Relaxed structures from a DFT study of an O vacancy holding one H in amorphous In-Ga-Zn oxide (In:Ga:Zn = 4:2:3)

They can include metastable forms and reference structures, such as a clean host or a free molecule. Learned potentials proposed many of the starting structures, and made any amorphous part.

A periodic cell (Ga16HIn32O95Zn24, charge +1), relaxed in r2SCAN:
168
Lattice="12.9333 0 0 0 12.9333 0 0 0 12.9333" pbc="T T T"
In 5.127 7.722 0.004
O 10.435 9.751 0.025
Zn 3.574 1.929 0.234
Zn 2.885 4.751 0.205
Ga 11.351 8.176 0.355
Zn 9.91 1.18 0.524
O 2.038 0.669 0.569
O 1.361 5.823 0.642
O 0.18 8.68 0.639
Zn 8.772 10.658 0.737
O 5.178 0.93 0.793
Ga 6.911 1.493 0.934
In 11.653 11.425 1.025
O 6.973 3.289 1.086
O 8.825 5.725 1.188
O 6.63 8.38 1.302
O 9.748 12.307 1.317
Zn 5.436 4.409 1.391
Zn 1.838 7.548 1.367
In 3.335 10.262 1.41
O 3.688 3.485 1.531
O 0.256 2.488 1.553
O 11.821 4.902 1.564
O 3.666 8.163 1.605
O 9.847 2.582 1.95
O 10.781 7.652 2.037
O 5.151 11.018 2.016
Ga 11.616 3.116 2.117
Ga 10.408 5.895 2.149
Zn 7.512 6.964 2.226
Zn 1.129 0.825 2.289
Zn 0.64 5.316 2.425
O 12.678 12.496 2.434
Ga 6.396 9.723 2.517
O 8.132 10.473 2.523
Zn 5.28 12.887 2.466
O 7.279 0.627 2.562
In 8.171 4.005 2.591
O 6.529 5.408 2.781
Zn 0.191 9.023 2.835
O 11.235 10.211 2.848
O 1.904 10.118 2.885
O 0.921 7.156 3.143
Ga 8.509 12.272 3.067
In 9.854 8.843 3.524
In 3.216 3.366 3.559
O 9.803 5.107 3.68
Zn 4.068 7.958 3.674
O 2.047 1.606 3.798
O 8.115 7.912 3.823
O 11.735 2.735 3.899
O 1.39 4.365 3.935
O 3.774 5.98 3.928
O 9.99 12.915 4.025
O 5.574 9.218 4.09
O 5.169 3.288 4.153
In 12.05 11.723 4.241
In 9.883 2.059 4.278
O 5.021 0.216 4.365
O 7.999 2.915 4.404
Zn 6.333 1.732 4.543
Zn 0.505 2.704 4.663
In 5.573 5.221 4.658
O 12.847 9.65 4.74
O 7.692 11.924 4.831
In 1.92 6.296 4.942
In 1.959 10.166 5.026
O 10.701 7.535 5.148
O 1.054 12.198 5.2
In 2.992 0.366 5.267
Zn 6.908 8.152 5.35
O 2.932 8.254 5.291
Ga 10.339 5.647 5.38
In 5.761 11.202 5.357
O 3.633 11.272 5.666
Ga 12.198 8.396 5.863
O 6.346 6.453 6.019
O 3.403 2.246 6.102
O 11.718 4.642 6.117
In 9.305 12.532 6.076
O 11.319 12.017 6.183
O 0.505 7.159 6.261
O 9.744 1.893 6.424
O 0.163 1.898 6.476
O 6.514 1.994 6.563
Zn 8.164 3.212 6.631
O 9.053 5.17 6.6
O 6.71 9.624 6.553
O 1.955 4.868 6.702
Zn 1.756 2.901 7.034
H 8.443 7.752 7.107
In 0.167 12.724 7.094
Ga 4.853 2.613 7.189
Zn 2.918 8.358 7.255
O 1.65 9.979 7.278
In 11.448 2.87 7.415
O 4.764 4.451 7.382
O 11.628 9.166 7.437
In 0.004 5.65 7.541
O 2.238 0.198 7.598
O 5.44 11.758 7.569
Zn 6.401 5.542 7.71
Zn 6.568 0.4 7.859
In 9.902 8.199 7.901
In 3.267 11.317 7.855
O 8.337 12.54 7.852
Ga 3.202 5.098 8.138
Ga 5.91 10.018 8.113
O 2.473 6.871 8.345
O 7.625 4.137 8.407
Ga 9.419 5.258 8.438
O 4.143 9.436 8.438
O 11.104 6.493 8.515
O 4.933 1.44 8.675
O 12.899 3.944 8.681
Zn 9.524 0.689 8.824
O 2.567 3.105 8.785
In 0.203 9.741 8.803
O 10.125 3.645 8.868
O 12.718 11.754 8.909
O 11.278 1.369 9.132
O 5.851 6.558 9.227
In 2.821 1.13 9.403
O 9.075 8.937 9.642
O 6.444 9.646 9.812
O 7.97 1.484 9.9
O 8.829 6.202 9.923
In 7.361 7.744 9.992
O 3.069 11.646 9.978
Ga 7.858 3.35 10.075
O 3.231 5.248 10.084
Ga 2.298 7.056 10.216
O 1.599 8.926 10.224
In 1.348 4.091 10.276
Zn 11.775 7.118 10.279
O 11.884 9.107 10.494
O 9.906 12.239 10.508
In 12.04 12.857 10.549
O 0.641 6.23 10.617
In 3.594 9.678 10.643
O 1.021 0.914 10.727
In 5.658 1.454 10.672
In 10.907 2.962 10.662
O 6.441 12.446 10.746
O 6.148 3.488 10.858
In 5.22 5.416 10.86
In 10.065 10.169 10.885
Ga 8.237 12.829 11.173
O 3.755 1.054 11.309
O 3.74 7.653 11.267
Ga 6.388 10.702 11.335
O 9.096 3.789 11.417
O 12.526 3.828 11.587
O 6.931 6.805 11.847
In 2.214 12.395 11.818
Zn 0.587 9.658 11.859
O 8.13 10.86 11.913
O 2.247 3.305 12.028
In 8.86 5.775 12.013
O 11.367 1.381 12.115
O 12.706 11.518 12.12
O 11.01 6.716 12.158
O 5.072 9.852 12.219
In 0.56 2.096 12.513
Zn 12.703 5.541 12.486
O 2.408 10.445 12.507
O 8.153 0.998 12.62
O 4.672 5.582 12.912

A periodic cell (Ga16HIn32O95Zn24, charge +1), relaxed in HSE06:
168
Lattice="12.9333 0 0 0 12.9333 0 0 0 12.9333" pbc="T T T"
O 10.38 9.694 0.07
Zn 3.586 1.962 0.236
Zn 2.893 4.761 0.19
Ga 11.354 8.16 0.378
Zn 9.91 1.172 0.522
O 2.071 0.672 0.563
O 0.176 8.687 0.65
O 1.356 5.801 0.652
Zn 8.736 10.662 0.745
O 5.177 0.954 0.787
Ga 6.907 1.503 0.937
O 6.98 3.296 1.096
In 11.6 11.395 1.065
O 8.839 5.735 1.179
O 6.575 8.373 1.301
O 9.732 12.305 1.328
Zn 5.45 4.432 1.367
Zn 1.814 7.535 1.353
In 3.253 10.262 1.425
O 0.218 2.416 1.523
O 3.699 3.514 1.535
O 11.833 4.873 1.58
O 3.631 8.185 1.569
O 9.846 2.584 1.948
O 5.07 11.019 1.966
Ga 11.614 3.092 2.112
Ga 10.417 5.869 2.141
O 10.83 7.616 2.066
Zn 7.508 6.978 2.206
Zn 1.115 0.784 2.269
Zn 0.646 5.312 2.444
O 12.692 12.42 2.448
Zn 5.262 12.876 2.441
Ga 6.331 9.746 2.474
O 8.029 10.529 2.498
O 7.249 0.642 2.569
In 8.173 4.011 2.593
O 6.537 5.41 2.774
Zn 0.196 9.002 2.872
O 1.889 10.104 2.929
O 11.194 10.197 2.894
Ga 8.466 12.28 3.085
O 0.935 7.143 3.154
In 3.208 3.33 3.541
In 9.891 8.776 3.557
O 9.8 5.109 3.678
Zn 4.031 7.995 3.67
O 2.044 1.583 3.782
O 8.116 7.935 3.794
O 11.734 2.715 3.889
O 1.415 4.348 3.941
O 3.772 6.028 3.934
O 9.961 12.923 4.024
O 5.545 9.246 4.062
O 5.134 3.305 4.185
O 4.995 0.21 4.344
In 9.881 2.059 4.269
In 12.047 11.701 4.259
O 8.008 2.916 4.386
Zn 6.321 1.735 4.523
In 5.554 5.241 4.624
Zn 0.502 2.681 4.656
O 12.838 9.64 4.769
O 7.67 11.956 4.852
In 1.931 6.296 4.952
In 1.945 10.172 5.063
O 10.713 7.519 5.158
O 1.049 12.194 5.221
In 2.986 0.36 5.261
Zn 6.889 8.151 5.314
O 2.909 8.268 5.307
In 5.75 11.204 5.343
Ga 10.332 5.637 5.382
O 3.623 11.282 5.672
Ga 12.197 8.382 5.891
O 6.355 6.438 5.99
O 3.381 2.221 6.118
O 11.702 4.625 6.121
In 9.307 12.55 6.066
O 11.315 12.037 6.175
O 0.495 7.133 6.257
O 9.756 1.907 6.407
O 0.164 1.896 6.484
O 6.505 2.002 6.541
O 6.685 9.62 6.513
Zn 8.172 3.209 6.627
O 9.056 5.188 6.608
O 1.964 4.881 6.71
Zn 1.747 2.917 7.057
In 0.165 12.727 7.099
Ga 4.848 2.617 7.166
H 8.482 7.807 7.18
Zn 2.931 8.374 7.27
O 1.663 9.992 7.305
In 11.45 2.857 7.422
O 4.763 4.446 7.397
In 12.92 5.631 7.524
O 11.645 9.154 7.463
O 5.446 11.753 7.544
O 2.228 0.183 7.625
Zn 6.404 5.545 7.698
Zn 6.57 0.398 7.809
O 8.349 12.565 7.831
In 3.286 11.328 7.856
In 9.935 8.213 8.002
Ga 3.209 5.111 8.14
Ga 5.922 10.016 8.084
O 7.643 4.134 8.4
Ga 9.433 5.255 8.437
O 2.501 6.882 8.352
O 4.161 9.454 8.448
O 11.126 6.488 8.532
O 4.933 1.441 8.648
O 12.929 3.938 8.658
O 2.564 3.103 8.805
In 0.208 9.762 8.817
Zn 9.527 0.666 8.861
O 10.154 3.652 8.871
O 12.706 11.764 8.907
O 11.284 1.369 9.148
O 5.886 6.555 9.236
In 2.832 1.143 9.386
O 6.54 9.653 9.745
O 9.14 8.901 9.761
O 7.976 1.498 9.919
O 8.839 6.193 9.919
In 7.388 7.742 10.004
O 3.135 11.654 9.977
Ga 7.872 3.364 10.07
O 3.244 5.25 10.079
Ga 2.3 7.06 10.212
O 1.599 8.941 10.228
In 1.354 4.103 10.271
Zn 11.802 7.117 10.302
O 11.899 9.103 10.494
O 9.899 12.241 10.509
In 5.693 1.464 10.613
O 0.663 6.22 10.624
In 3.579 9.677 10.629
In 12.048 12.853 10.563
In 10.905 2.952 10.665
O 6.449 12.457 10.728
O 1.052 0.852 10.761
O 6.159 3.495 10.841
In 5.235 5.412 10.842
In 10.118 10.194 10.947
Ga 8.234 12.821 11.195
O 3.795 1.103 11.276
O 3.72 7.665 11.267
Ga 6.413 10.698 11.266
O 9.11 3.806 11.406
O 12.538 3.808 11.562
O 6.95 6.808 11.845
In 2.38 12.447 11.811
Zn 0.568 9.698 11.87
O 8.127 10.886 11.911
O 2.237 3.308 12.026
In 8.868 5.781 12.006
O 11.369 1.388 12.103
O 5.094 9.839 12.127
O 12.507 11.447 12.116
O 11.03 6.7 12.18
In 0.571 2.079 12.492
Zn 12.705 5.507 12.493
O 2.39 10.506 12.507
O 8.147 0.997 12.631
O 4.68 5.595 12.881
In 5.107 7.739 12.911
